Relaxed structures from a DFT study of Ti(NMe2)4 adsorbed on β-Si3N4(0001) with 6.0 OH and 6.0 NH per nm²

They can include metastable forms and reference structures, such as a clean host or a free molecule. Learned potentials proposed many of the starting structures, and made any amorphous part.

A slab (C8H60N64O9Si45Ti), relaxed in r2SCAN+rVV10 with the first 60 atoms held:
187
Lattice="13.1581 0 0 -6.5791 11.3953 0 0 0 32" pbc="T T F"
H 10.907 0.976 5
H 6.859 1.361 5
H 1.971 1.461 5
H 4.328 4.775 5
H 0.28 5.159 5
H 8.55 5.26 5
H -2.251 8.573 5
H 6.859 8.957 5
H 1.971 9.058 5
H 4.546 1.866 5.36
H -0.657 2.727 5.36
H 9.268 3.005 5.359
H -2.033 5.664 5.36
H 5.922 6.525 5.36
H 2.689 6.803 5.359
H 4.546 9.463 5.36
H -0.657 10.323 5.36
H -3.89 10.602 5.359
N 8.772 0 6.197
Si 10.487 0.212 6.197
Si 7.731 1.379 6.197
Si 1.52 2.207 6.197
N -0.203 2.392 6.197
N 4.609 2.426 6.197
N 8.752 2.779 6.197
N 2.193 3.798 6.197
Si 3.908 4.011 6.197
Si 1.152 5.177 6.197
Si 8.099 6.006 6.197
N -1.97 6.225 6.197
N 6.376 6.191 6.197
N 2.173 6.577 6.197
N -4.386 7.597 6.197
Si -2.672 7.809 6.197
Si 7.731 8.975 6.197
Si 1.52 9.804 6.197
N -0.203 9.989 6.197
N 4.609 10.023 6.197
N -4.406 10.375 6.197
N 4.386 0 7.649
N 10.985 1.02 7.649
N 1.97 1.372 7.649
N 6.782 1.406 7.649
Si 5.059 1.591 7.649
Si -1.152 2.42 7.649
Si 9.251 3.586 7.649
N -2.193 3.799 7.649
N 4.406 4.818 7.649
N 0.203 5.205 7.649
N 8.549 5.171 7.649
Si -1.52 5.389 7.649
Si 5.427 6.218 7.649
Si 2.672 7.384 7.649
N 4.386 7.597 7.649
N -2.173 8.617 7.649
N 1.97 8.969 7.649
N 6.782 9.003 7.649
Si 5.059 9.188 7.649
Si -1.152 10.017 7.649
Si -3.908 11.183 7.649
N 8.772 0.001 9.118
Si 10.492 0.199 9.097
Si 7.74 1.391 9.098
Si 1.505 2.21 9.098
N -0.221 2.398 9.1
N 4.612 2.408 9.1
N 8.766 2.792 9.1
N 2.193 3.799 9.119
Si 3.914 3.997 9.099
Si 1.161 5.19 9.097
Si 8.082 6.008 9.098
N -1.966 6.207 9.1
N 6.356 6.196 9.102
N 2.185 6.591 9.102
N -4.387 7.596 9.117
Si -2.667 7.795 9.096
Si 7.739 8.986 9.098
Si 1.506 9.806 9.098
N -0.22 9.993 9.101
N 4.613 10.006 9.1
N -4.393 10.387 9.099
N 10.992 0.999 10.546
N 1.944 1.374 10.547
N 6.798 1.428 10.548
N 0.219 5.221 10.545
N 8.519 5.173 10.549
N -2.164 8.591 10.546
N 6.797 9.022 10.548
Si 5.077 1.586 10.563
Si -1.165 2.407 10.563
Si 9.243 3.605 10.564
N 4.415 4.792 10.552
Si -1.5 5.388 10.565
Si 5.41 6.204 10.567
Si 2.66 7.402 10.572
N 1.946 8.976 10.55
Si 5.077 9.185 10.565
Si -1.163 9.998 10.566
Si -3.913 11.2 10.562
N -2.194 3.801 10.666
N 4.382 7.598 10.668
N -2.191 11.392 10.665
Si 10.468 0.226 12.012
Si 7.729 1.361 12.014
Si 1.536 2.212 12.015
N -0.168 2.413 11.969
N 4.567 2.441 11.969
N 8.754 2.738 11.971
Si 3.89 4.019 12.018
Si 1.152 5.151 12.011
Si 8.111 6.015 12.015
N -2.006 6.249 11.973
N 6.407 6.214 11.974
N 2.16 6.532 11.97
Si -2.695 7.821 12.011
Si 7.731 8.955 12.011
Si 1.54 9.815 12.014
N -0.165 10.003 11.974
N 4.573 10.051 11.964
N -4.404 10.331 11.967
N 8.771 0.005 12.134
N 2.193 3.792 12.142
N 8.769 7.594 12.129
H 4.101 1.821 12.631
H 9.525 2.642 12.633
H -0.468 3.13 12.63
H -2.475 5.629 12.634
H 6.098 6.92 12.643
H 4.142 9.431 12.65
H -3.635 10.235 12.63
H -0.475 10.708 12.643
H 2.894 6.502 12.676
H 1.871 0.433 13.244
H 6.02 1.957 13.244
O 10.915 1.1 13.318
O 6.749 1.32 13.319
O 2.06 1.382 13.32
H 11.835 1.405 13.25
H 8.45 4.241 13.252
O 4.346 4.87 13.332
O 0.159 5.079 13.307
H 5.258 5.192 13.264
O 8.641 5.19 13.321
H -0.56 5.728 13.251
O -2.271 8.708 13.314
O 6.78 8.897 13.334
H -1.342 8.982 13.289
O 2.094 9.048 13.342
H 6.065 9.548 13.34
H 1.81 8.137 13.481
H 4.293 7.764 14.172
H -0.159 7.484 14.555
H 4.728 10.199 14.884
C 4.361 7.507 15.248
H 1.865 10.587 15.198
H 3.709 6.648 15.418
H 5.4 7.189 15.426
H -0.125 9.047 15.399
C -0.123 7.964 15.55
H 1.083 5.538 15.637
H 7.147 0.16 15.919
C 4.838 9.771 15.896
H 8.831 0.705 16.022
H 5.899 9.521 16.035
H -1.066 7.694 16.051
N 3.991 8.617 16.087
C 1.604 11.212 16.058
N 1.035 7.553 16.297
C 1.036 6.127 16.563
H 4.576 10.562 16.601
H 0.125 5.817 17.099
Ti 2.37 8.683 17.112
H 1.894 5.854 17.183
N 1.769 10.479 17.297
H 7.022 0.252 18.45
H 8.715 0.76 18.52
C 1.479 11.275 18.463
H 4.834 7.716 18.744
N 2.768 7.981 18.836
H 0.7 8.075 19.198
C 4.005 7.535 19.427
H 1.621 10.688 19.371
H 3.977 6.459 19.66
C 1.622 7.748 19.69
H 1.507 6.681 19.935
H 4.213 8.062 20.37
H 1.705 8.297 20.639

A slab (C8H60N64O9Si45Ti), relaxed in r2SCAN+rVV10 with the first 60 atoms held:
187
Lattice="13.1581 0 0 -6.5791 11.3953 0 0 0 32" pbc="T T F"
H 10.907 0.976 5
H 6.859 1.361 5
H 1.971 1.461 5
H 4.328 4.775 5
H 0.28 5.159 5
H 8.55 5.26 5
H -2.251 8.573 5
H 6.859 8.957 5
H 1.971 9.058 5
H 4.546 1.866 5.36
H -0.657 2.727 5.36
H 9.268 3.005 5.359
H -2.033 5.664 5.36
H 5.922 6.525 5.36
H 2.689 6.803 5.359
H 4.546 9.463 5.36
H -0.657 10.323 5.36
H -3.89 10.602 5.359
N 8.772 0 6.197
Si 10.487 0.212 6.197
Si 7.731 1.379 6.197
Si 1.52 2.207 6.197
N -0.203 2.392 6.197
N 4.609 2.426 6.197
N 8.752 2.779 6.197
N 2.193 3.798 6.197
Si 3.908 4.011 6.197
Si 1.152 5.177 6.197
Si 8.099 6.006 6.197
N -1.97 6.225 6.197
N 6.376 6.191 6.197
N 2.173 6.577 6.197
N -4.386 7.597 6.197
Si -2.672 7.809 6.197
Si 7.731 8.975 6.197
Si 1.52 9.804 6.197
N -0.203 9.989 6.197
N 4.609 10.023 6.197
N -4.406 10.375 6.197
N 4.386 0 7.649
N 10.985 1.02 7.649
N 1.97 1.372 7.649
N 6.782 1.406 7.649
Si 5.059 1.591 7.649
Si -1.152 2.42 7.649
Si 9.251 3.586 7.649
N -2.193 3.799 7.649
N 4.406 4.818 7.649
N 0.203 5.205 7.649
N 8.549 5.171 7.649
Si -1.52 5.389 7.649
Si 5.427 6.218 7.649
Si 2.672 7.384 7.649
N 4.386 7.597 7.649
N -2.173 8.617 7.649
N 1.97 8.969 7.649
N 6.782 9.003 7.649
Si 5.059 9.188 7.649
Si -1.152 10.017 7.649
Si -3.908 11.183 7.649
Si 10.492 0.2 9.097
Si 7.738 1.384 9.106
Si 1.507 2.208 9.103
N -0.22 2.397 9.099
N 4.607 2.413 9.097
N 8.767 2.787 9.1
N 2.188 3.799 9.121
Si 3.909 4.001 9.097
Si 1.159 5.189 9.098
Si 8.084 6.006 9.098
N -1.967 6.205 9.101
N 6.358 6.199 9.099
N 2.181 6.592 9.098
N -4.385 7.597 9.128
Si -2.663 7.796 9.1
Si 7.742 8.991 9.098
Si 1.505 9.806 9.096
N -0.218 9.986 9.096
N 4.619 10.009 9.1
N -4.394 10.39 9.101
N 2.198 11.391 9.116
N 6.806 1.404 10.547
N 4.374 4.831 10.538
N 1.938 8.97 10.549
N 10.999 0.995 10.55
N 1.949 1.378 10.559
Si 5.09 1.595 10.562
Si -1.161 2.407 10.562
Si 9.235 3.59 10.569
N 0.218 5.229 10.553
N 8.516 5.169 10.55
Si -1.505 5.38 10.563
Si 5.402 6.21 10.552
Si 2.665 7.404 10.558
N -2.155 8.587 10.555
N 6.804 9.029 10.555
Si 5.082 9.191 10.562
Si -1.161 10.008 10.559
Si -3.899 11.208 10.561
N -2.186 11.394 10.636
N 10.959 3.795 10.668
N 4.384 7.609 10.66
N 4.606 2.477 11.93
Si 10.461 0.223 12.01
Si 1.555 2.212 12.035
N -0.158 2.432 11.963
N 8.746 2.729 11.987
Si 3.908 4.008 12.01
Si 1.158 5.154 12.016
Si 8.105 6.017 12.008
N -2.019 6.232 11.975
N 6.402 6.235 11.962
N 2.185 6.534 11.973
Si -2.683 7.817 12.02
Si 7.74 8.962 12.018
Si 1.53 9.823 12.009
N -0.178 10.028 11.98
N 4.573 10.041 11.976
N -4.383 10.33 11.97
N 8.774 0 12.147
Si 7.671 1.36 12.076
N 2.203 3.8 12.164
N -4.384 7.594 12.168
H 9.54 2.6 12.614
H -0.461 3.153 12.617
H -2.503 5.607 12.619
H 2.974 6.414 12.608
H 6.105 6.97 12.604
H 4.079 9.415 12.612
H -3.603 10.237 12.62
H -0.426 10.833 12.572
H 5.146 2.129 12.733
H 8.449 4.181 13.095
H -1.305 9.074 13.133
H 1.831 0.406 13.211
H 11.858 1.421 13.183
H 5.297 5.223 13.156
H -0.573 5.76 13.195
H 1.887 8 13.15
H 6.003 9.561 13.185
O 10.95 1.089 13.314
O 6.659 1.293 13.285
O 4.398 4.877 13.312
O 0.168 5.139 13.318
O 8.592 5.134 13.296
O -2.19 8.69 13.312
O 6.748 8.946 13.318
O 2.042 8.952 13.301
O 1.968 1.357 13.361
H 6.053 1.351 14.696
H -2.324 11.248 14.796
H 3.753 2.151 14.87
H 8.268 0.452 15.014
H 9.658 3.596 14.999
H 4.978 3.322 15.376
H 1.657 10.133 15.409
H 7.534 4.79 15.463
N 5.545 1.303 15.636
C 4.518 2.366 15.623
H -0.9 10.591 15.629
H 3.121 11.088 15.72
C -1.666 11.366 15.662
C 2.024 11.106 15.753
H 10.003 2.092 15.87
C 9.585 3.092 15.969
N 8.213 3.034 16.424
C 7.564 4.336 16.458
H 4.036 2.435 16.601
H -2.266 11.243 16.565
H 10.204 3.662 16.676
H 6.536 4.249 16.829
Ti 7.133 1.619 17.005
N 8.106 0.03 17.084
H 8.098 5.024 17.128
H 1.456 9.459 17.827
C 1.859 10.448 18.087
H 2.947 10.341 18.185
H 5.562 0.073 18.544
N 6.395 2.001 18.702
H 1.457 10.745 19.056
C 5.557 0.936 19.219
H 7.132 3.898 19.179
H 4.513 1.261 19.338
C 6.465 3.139 19.586
H 5.475 3.592 19.738
H 5.912 0.586 20.198
H 6.846 2.846 20.573

A slab (C8H60N64O9Si45Ti), relaxed in r2SCAN+rVV10 with the first 60 atoms held:
187
Lattice="13.1581 0 0 -6.5791 11.3953 0 0 0 32" pbc="T T F"
H 10.907 0.976 5
H 6.859 1.361 5
H 1.971 1.461 5
H 4.328 4.775 5
H 0.28 5.159 5
H 8.55 5.26 5
H -2.251 8.573 5
H 6.859 8.957 5
H 1.971 9.058 5
H 4.546 1.866 5.36
H -0.657 2.727 5.36
H 9.268 3.005 5.359
H -2.033 5.664 5.36
H 5.922 6.525 5.36
H 2.689 6.803 5.359
H 4.546 9.463 5.36
H -0.657 10.323 5.36
H -3.89 10.602 5.359
N 8.772 0 6.197
Si 10.487 0.212 6.197
Si 7.731 1.379 6.197
Si 1.52 2.207 6.197
N -0.203 2.392 6.197
N 4.609 2.426 6.197
N 8.752 2.779 6.197
N 2.193 3.798 6.197
Si 3.908 4.011 6.197
Si 1.152 5.177 6.197
Si 8.099 6.006 6.197
N -1.97 6.225 6.197
N 6.376 6.191 6.197
N 2.173 6.577 6.197
N -4.386 7.597 6.197
Si -2.672 7.809 6.197
Si 7.731 8.975 6.197
Si 1.52 9.804 6.197
N -0.203 9.989 6.197
N 4.609 10.023 6.197
N -4.406 10.375 6.197
N 4.386 0 7.649
N 10.985 1.02 7.649
N 1.97 1.372 7.649
N 6.782 1.406 7.649
Si 5.059 1.591 7.649
Si -1.152 2.42 7.649
Si 9.251 3.586 7.649
N -2.193 3.799 7.649
N 4.406 4.818 7.649
N 0.203 5.205 7.649
N 8.549 5.171 7.649
Si -1.52 5.389 7.649
Si 5.427 6.218 7.649
Si 2.672 7.384 7.649
N 4.386 7.597 7.649
N -2.173 8.617 7.649
N 1.97 8.969 7.649
N 6.782 9.003 7.649
Si 5.059 9.188 7.649
Si -1.152 10.017 7.649
Si -3.908 11.183 7.649
N 8.772 -0.001 9.12
Si 10.492 0.198 9.098
Si 7.739 1.39 9.097
Si 1.507 2.21 9.1
N -0.22 2.396 9.101
N 4.612 2.407 9.1
N 8.767 2.789 9.098
N 2.193 3.799 9.116
Si 3.914 3.996 9.097
Si 1.162 5.19 9.097
Si 8.085 6.008 9.097
N -1.966 6.207 9.099
N 6.359 6.195 9.099
N 2.187 6.59 9.101
N -4.385 7.597 9.118
Si -2.665 7.796 9.099
Si 7.74 8.987 9.096
Si 1.502 9.806 9.099
N -0.223 9.995 9.102
N 4.613 10.005 9.1
N -4.396 10.391 9.103
N 10.996 0.994 10.549
N 6.797 1.426 10.547
N 4.418 4.793 10.547
N 0.22 5.229 10.546
N 8.525 5.171 10.546
N 6.797 9.013 10.542
N 1.946 1.382 10.554
Si 5.075 1.584 10.565
Si -1.161 2.402 10.566
Si 9.248 3.603 10.56
Si -1.5 5.386 10.562
Si 5.416 6.203 10.562
Si 2.665 7.405 10.564
N -2.163 8.59 10.551
N 1.941 8.973 10.55
Si 5.08 9.184 10.564
Si -1.169 10.002 10.568
Si -3.924 11.2 10.574
N -2.188 3.796 10.663
N 4.386 7.597 10.665
N -2.2 11.393 10.669
Si 10.467 0.222 12.014
Si 7.733 1.361 12.011
Si 1.54 2.22 12.021
N -0.167 2.41 11.98
N 4.568 2.443 11.97
N 8.762 2.732 11.963
Si 3.891 4.019 12.011
Si 1.152 5.162 12.011
Si 8.116 6.006 12.014
N -2.011 6.241 11.969
N 6.412 6.206 11.97
N 2.177 6.537 11.972
Si -2.691 7.819 12.017
Si 7.728 8.942 12.009
Si 1.533 9.814 12.018
N -0.17 10.015 11.973
N 4.571 10.045 11.971
N -4.432 10.328 11.966
N 8.771 -0.001 12.14
N 2.194 3.806 12.128
N 8.772 7.587 12.138
H 4.117 1.821 12.642
H 9.531 2.637 12.627
H -0.468 3.132 12.635
H -2.48 5.62 12.629
H 2.948 6.442 12.633
H 6.117 6.931 12.626
H 4.11 9.424 12.636
H -0.482 10.718 12.644
H -3.718 10.33 12.692
H 11.826 1.42 13.239
H 6.031 1.964 13.25
H 8.452 4.228 13.246
H 5.268 5.205 13.227
H -0.567 5.757 13.224
O 10.91 1.106 13.315
O 6.766 1.334 13.321
O 4.354 4.886 13.316
O 0.164 5.122 13.31
O 8.642 5.177 13.318
H 1.869 8.039 13.252
O -2.239 8.671 13.333
O 6.732 8.847 13.3
H -1.324 8.985 13.275
O 2.06 8.988 13.323
H 6.029 9.514 13.268
O 2.099 1.463 13.351
H 1.74 0.597 13.569
H -2.1 11.261 14.356
H 6.429 11.347 14.557
H 4.439 1.521 14.997
H 2.351 4.356 14.991
H -5.275 10.496 15.148
C 4.587 0.474 15.273
C -6.202 10.982 15.459
H 5.626 0.35 15.611
H 0.9 3.565 15.616
C 1.854 4.008 15.905
H -2.826 9.401 15.926
H 6.307 10.202 15.89
H 11.995 1.716 16.113
H 4.53 3.886 16.078
N 3.633 0.085 16.279
N 0.646 0.649 16.384
H 1.648 4.892 16.527
N 2.667 3.043 16.604
C -2.726 10.128 16.745
C -0.557 1.258 16.909
C 3.973 3.549 16.964
Ti 2.326 1.241 17.082
H -1.719 10.004 17.173
H 11.961 0.523 17.422
H 4.57 2.771 17.454
H -3.45 9.862 17.519
H -0.307 2.042 17.63
H 3.907 4.401 17.658
H -5.391 10.612 18.814
N 2.238 1.026 18.993
H 3.18 2.819 19.541
C -4.96 11.255 19.584
C 2.735 1.935 19.999
H -4.238 10.656 20.161
H 0.809 0.141 20.274
H 3.499 1.461 20.635
H 1.929 2.276 20.667

A slab (C8H60N64O9Si45Ti), relaxed in r2SCAN+rVV10 with the first 60 atoms held:
187
Lattice="13.1581 0 0 -6.5791 11.3953 0 0 0 32" pbc="T T F"
H 10.907 0.976 5
H 6.859 1.361 5
H 1.971 1.461 5
H 4.328 4.775 5
H 0.28 5.159 5
H 8.55 5.26 5
H -2.251 8.573 5
H 6.859 8.957 5
H 1.971 9.058 5
H 4.546 1.866 5.36
H -0.657 2.727 5.36
H 9.268 3.005 5.359
H -2.033 5.664 5.36
H 5.922 6.525 5.36
H 2.689 6.803 5.359
H 4.546 9.463 5.36
H -0.657 10.323 5.36
H -3.89 10.602 5.359
N 8.772 0 6.197
Si 10.487 0.212 6.197
Si 7.731 1.379 6.197
Si 1.52 2.207 6.197
N -0.203 2.392 6.197
N 4.609 2.426 6.197
N 8.752 2.779 6.197
N 2.193 3.798 6.197
Si 3.908 4.011 6.197
Si 1.152 5.177 6.197
Si 8.099 6.006 6.197
N -1.97 6.225 6.197
N 6.376 6.191 6.197
N 2.173 6.577 6.197
N -4.386 7.597 6.197
Si -2.672 7.809 6.197
Si 7.731 8.975 6.197
Si 1.52 9.804 6.197
N -0.203 9.989 6.197
N 4.609 10.023 6.197
N -4.406 10.375 6.197
N 4.386 0 7.649
N 10.985 1.02 7.649
N 1.97 1.372 7.649
N 6.782 1.406 7.649
Si 5.059 1.591 7.649
Si -1.152 2.42 7.649
Si 9.251 3.586 7.649
N -2.193 3.799 7.649
N 4.406 4.818 7.649
N 0.203 5.205 7.649
N 8.549 5.171 7.649
Si -1.52 5.389 7.649
Si 5.427 6.218 7.649
Si 2.672 7.384 7.649
N 4.386 7.597 7.649
N -2.173 8.617 7.649
N 1.97 8.969 7.649
N 6.782 9.003 7.649
Si 5.059 9.188 7.649
Si -1.152 10.017 7.649
Si -3.908 11.183 7.649
N 8.771 -0.001 9.119
Si 10.491 0.197 9.096
Si 7.739 1.39 9.097
Si 1.508 2.21 9.101
N -0.219 2.395 9.102
N 4.612 2.408 9.1
N 8.767 2.789 9.098
N 2.193 3.8 9.115
Si 3.913 3.997 9.097
Si 1.162 5.189 9.096
Si 8.085 6.008 9.098
N -1.968 6.205 9.099
N 6.359 6.197 9.099
N 2.187 6.59 9.101
N -4.386 7.597 9.119
Si -2.666 7.795 9.099
Si 7.74 8.988 9.098
Si 1.501 9.806 9.098
N -0.224 9.995 9.102
N 4.613 10.005 9.101
N -4.397 10.392 9.102
N 10.995 0.992 10.547
N 6.795 1.428 10.547
N 4.418 4.795 10.545
N 0.218 5.227 10.545
N 8.524 5.171 10.547
N 6.797 9.014 10.546
N 1.95 1.385 10.556
Si 5.074 1.586 10.565
Si -1.16 2.398 10.567
Si 9.247 3.602 10.56
Si -1.503 5.382 10.56
Si 5.415 6.206 10.562
Si 2.664 7.405 10.564
N -2.163 8.588 10.551
N 1.939 8.973 10.55
Si 5.08 9.185 10.565
Si -1.172 10.002 10.567
Si -3.923 11.202 10.573
N 4.38 0 10.666
N -2.189 3.792 10.664
N 4.385 7.599 10.666
Si 10.459 0.223 12.01
Si 7.729 1.361 12.01
Si 1.541 2.217 12.024
N -0.165 2.401 11.983
N 4.569 2.448 11.971
N 8.758 2.732 11.964
Si 3.891 4.024 12.01
Si 1.151 5.16 12.008
Si 8.116 6.009 12.015
N -2.016 6.235 11.965
N 6.412 6.212 11.969
N 2.174 6.537 11.972
Si -2.69 7.815 12.018
Si 7.733 8.95 12.012
Si 1.528 9.813 12.016
N -0.174 10.013 11.973
N 4.569 10.046 11.975
N -4.426 10.329 11.959
N 2.193 3.807 12.123
N 8.772 7.588 12.144
N 2.185 11.393 12.135
H 4.112 1.83 12.643
H 9.528 2.634 12.625
H -0.469 3.121 12.639
H -2.485 5.614 12.625
H 2.946 6.439 12.631
H 6.116 6.935 12.626
H 4.096 9.425 12.631
H -0.487 10.715 12.645
H -3.742 10.376 12.71
H 6.026 1.963 13.243
H 8.448 4.226 13.238
H 5.269 5.215 13.215
H -0.571 5.748 13.224
H 1.87 8.037 13.248
H 6.013 9.523 13.234
O 10.883 1.119 13.307
O 6.761 1.333 13.321
H 11.807 1.41 13.256
O 4.355 4.898 13.309
O 0.162 5.115 13.309
O 8.636 5.175 13.318
O -2.218 8.648 13.334
O 6.742 8.884 13.311
H -1.308 8.976 13.256
O 2.057 8.987 13.322
O 2.127 1.483 13.355
H 1.74 0.681 13.72
H 4.518 0.129 14.121
H 6.295 11.234 14.559
H -3.184 10.481 15.017
H 1.942 4.499 15.113
C -2.321 11.139 15.124
H -0.126 1.494 15.193
H -1.469 10.519 15.448
C -0.172 0.44 15.478
H 5.515 2.186 15.59
H 3.474 3.74 15.552
H 7.453 9.388 15.808
C 2.529 4.104 15.953
H 12.061 0.284 16.055
N 3.978 0.795 16.059
N 1.011 0.064 16.209
H -0.115 3.835 16.327
C 5.131 1.586 16.429
N 1.819 3.045 16.63
H 2.743 4.944 16.631
C -5.626 10.08 16.657
H 5.96 0.956 16.783
Ti 2.346 1.248 16.935
C 0.529 3.459 17.136
H 4.872 2.28 17.235
H -4.725 9.82 17.219
H 6.667 9.902 17.314
H 0.006 2.619 17.607
H 0.618 4.259 17.886
H -2.627 10.706 18.43
N 2.623 0.89 18.808
C -3.108 11.21 19.271
H 1.401 2.427 19.555
H -3.676 10.456 19.838
H 4.265 0.187 19.938
C 2.03 1.609 19.912
H 1.406 0.952 20.537
H 2.799 2.044 20.569

A slab (C8H60N64O9Si45Ti), relaxed in r2SCAN+rVV10 with the first 60 atoms held:
187
Lattice="13.1581 0 0 -6.5791 11.3953 0 0 0 32" pbc="T T F"
H 10.907 0.976 5
H 6.859 1.361 5
H 1.971 1.461 5
H 4.328 4.775 5
H 0.28 5.159 5
H 8.55 5.26 5
H -2.251 8.573 5
H 6.859 8.957 5
H 1.971 9.058 5
H 4.546 1.866 5.36
H -0.657 2.727 5.36
H 9.268 3.005 5.359
H -2.033 5.664 5.36
H 5.922 6.525 5.36
H 2.689 6.803 5.359
H 4.546 9.463 5.36
H -0.657 10.323 5.36
H -3.89 10.602 5.359
N 8.772 0 6.197
Si 10.487 0.212 6.197
Si 7.731 1.379 6.197
Si 1.52 2.207 6.197
N -0.203 2.392 6.197
N 4.609 2.426 6.197
N 8.752 2.779 6.197
N 2.193 3.798 6.197
Si 3.908 4.011 6.197
Si 1.152 5.177 6.197
Si 8.099 6.006 6.197
N -1.97 6.225 6.197
N 6.376 6.191 6.197
N 2.173 6.577 6.197
N -4.386 7.597 6.197
Si -2.672 7.809 6.197
Si 7.731 8.975 6.197
Si 1.52 9.804 6.197
N -0.203 9.989 6.197
N 4.609 10.023 6.197
N -4.406 10.375 6.197
N 4.386 0 7.649
N 10.985 1.02 7.649
N 1.97 1.372 7.649
N 6.782 1.406 7.649
Si 5.059 1.591 7.649
Si -1.152 2.42 7.649
Si 9.251 3.586 7.649
N -2.193 3.799 7.649
N 4.406 4.818 7.649
N 0.203 5.205 7.649
N 8.549 5.171 7.649
Si -1.52 5.389 7.649
Si 5.427 6.218 7.649
Si 2.672 7.384 7.649
N 4.386 7.597 7.649
N -2.173 8.617 7.649
N 1.97 8.969 7.649
N 6.782 9.003 7.649
Si 5.059 9.188 7.649
Si -1.152 10.017 7.649
Si -3.908 11.183 7.649
Si 10.492 0.199 9.095
Si 7.737 1.384 9.108
Si 1.506 2.208 9.103
N -0.221 2.398 9.099
N 4.609 2.413 9.099
N 8.764 2.788 9.1
N 2.187 3.799 9.12
Si 3.909 4 9.095
Si 1.158 5.189 9.098
Si 8.083 6.005 9.1
N -1.97 6.204 9.1
N 6.358 6.198 9.1
N 2.18 6.593 9.099
N -4.386 7.596 9.129
Si -2.664 7.795 9.098
Si 7.742 8.99 9.098
Si 1.506 9.806 9.097
N -0.218 9.987 9.095
N 4.618 10.008 9.099
N -4.393 10.39 9.102
N 2.197 11.391 9.116
N 11 0.994 10.546
N 4.372 4.83 10.535
N 4.393 0.001 10.64
N 1.946 1.378 10.559
N 6.807 1.402 10.551
Si 5.091 1.599 10.568
Si -1.162 2.408 10.56
Si 9.231 3.59 10.572
N 0.215 5.229 10.552
N 8.515 5.17 10.555
Si -1.508 5.379 10.561
Si 5.402 6.207 10.553
Si 2.663 7.403 10.56
N -2.155 8.587 10.551
N 1.938 8.971 10.552
N 6.803 9.027 10.554
Si 5.082 9.187 10.56
Si -1.163 10.01 10.555
Si -3.901 11.209 10.562
N 10.956 3.793 10.668
N 4.383 7.606 10.661
N 4.606 2.486 11.934
Si 10.462 0.219 12.002
Si 1.553 2.212 12.036
N -0.161 2.431 11.964
N 8.742 2.729 11.99
Si 3.897 4.012 12.005
Si 1.152 5.157 12.015
Si 8.105 6.014 12.018
N -2.024 6.231 11.973
N 6.401 6.231 11.966
N 2.177 6.539 11.975
Si -2.687 7.816 12.014
Si 7.739 8.962 12.018
Si 1.532 9.823 12.012
N -0.179 10.028 11.979
N 4.571 10.037 11.972
N -4.386 10.33 11.969
N 8.776 0 12.149
Si 7.672 1.358 12.082
N 2.195 3.802 12.157
N 8.772 7.594 12.17
H 9.539 2.607 12.614
H -0.462 3.158 12.613
H -2.51 5.607 12.616
H 2.966 6.414 12.61
H 6.103 6.966 12.607
H 4.078 9.412 12.61
H -3.608 10.241 12.621
H -0.426 10.846 12.553
H 5.097 2.117 12.758
H 11.878 1.42 13.148
H 8.459 4.196 13.147
H -1.294 9.085 13.066
H 1.83 0.414 13.222
H 5.272 5.239 13.157
H -0.582 5.758 13.193
H 1.884 8.012 13.178
H 6.001 9.562 13.185
O 10.972 1.083 13.299
O 6.657 1.29 13.294
O 4.366 4.905 13.298
O 0.161 5.14 13.317
O 8.6 5.151 13.316
O -2.171 8.696 13.294
O 6.746 8.947 13.318
O 2.04 8.966 13.316
O 1.97 1.365 13.364
H 6.405 0.628 14.67
H -2.403 11.232 14.771
H 10.005 2.667 14.904
H 6.646 3.054 14.929
H -0.757 9.618 15.108
H 5.149 3.898 15.313
H 9.934 0.231 15.401
H 4.333 1.468 15.437
H 0.907 10.112 15.442
N 6.065 0.269 15.622
C 4.598 0.423 15.593
H 6.712 4.699 15.59
C 6.178 3.741 15.651
C -0.13 10.244 15.748
C 9.606 2.88 15.902
H 8.976 3.768 15.852
C 9.623 0.51 16.413
N 8.858 1.748 16.405
H 4.154 0.069 16.526
H 10.462 3.099 16.554
H -0.255 9.905 16.779
H 2.449 11.084 16.829
H 10.523 0.609 17.035
Ti 7.09 1.548 16.975
N 6.212 3.192 17
H 4.46 4.111 17.717
C 5.522 3.997 17.975
H 5.955 5.004 18.027
H 4.942 1.059 18.504
N 7.017 0.752 18.687
H 5.596 3.543 18.964
H 9.013 0.373 19.18
C 5.665 0.609 19.193
H -1.191 10.948 19.323
C 8.013 0.219 19.585
H 1.289 10.538 19.754
H 5.544 1.109 20.163
H 7.963 0.713 20.565
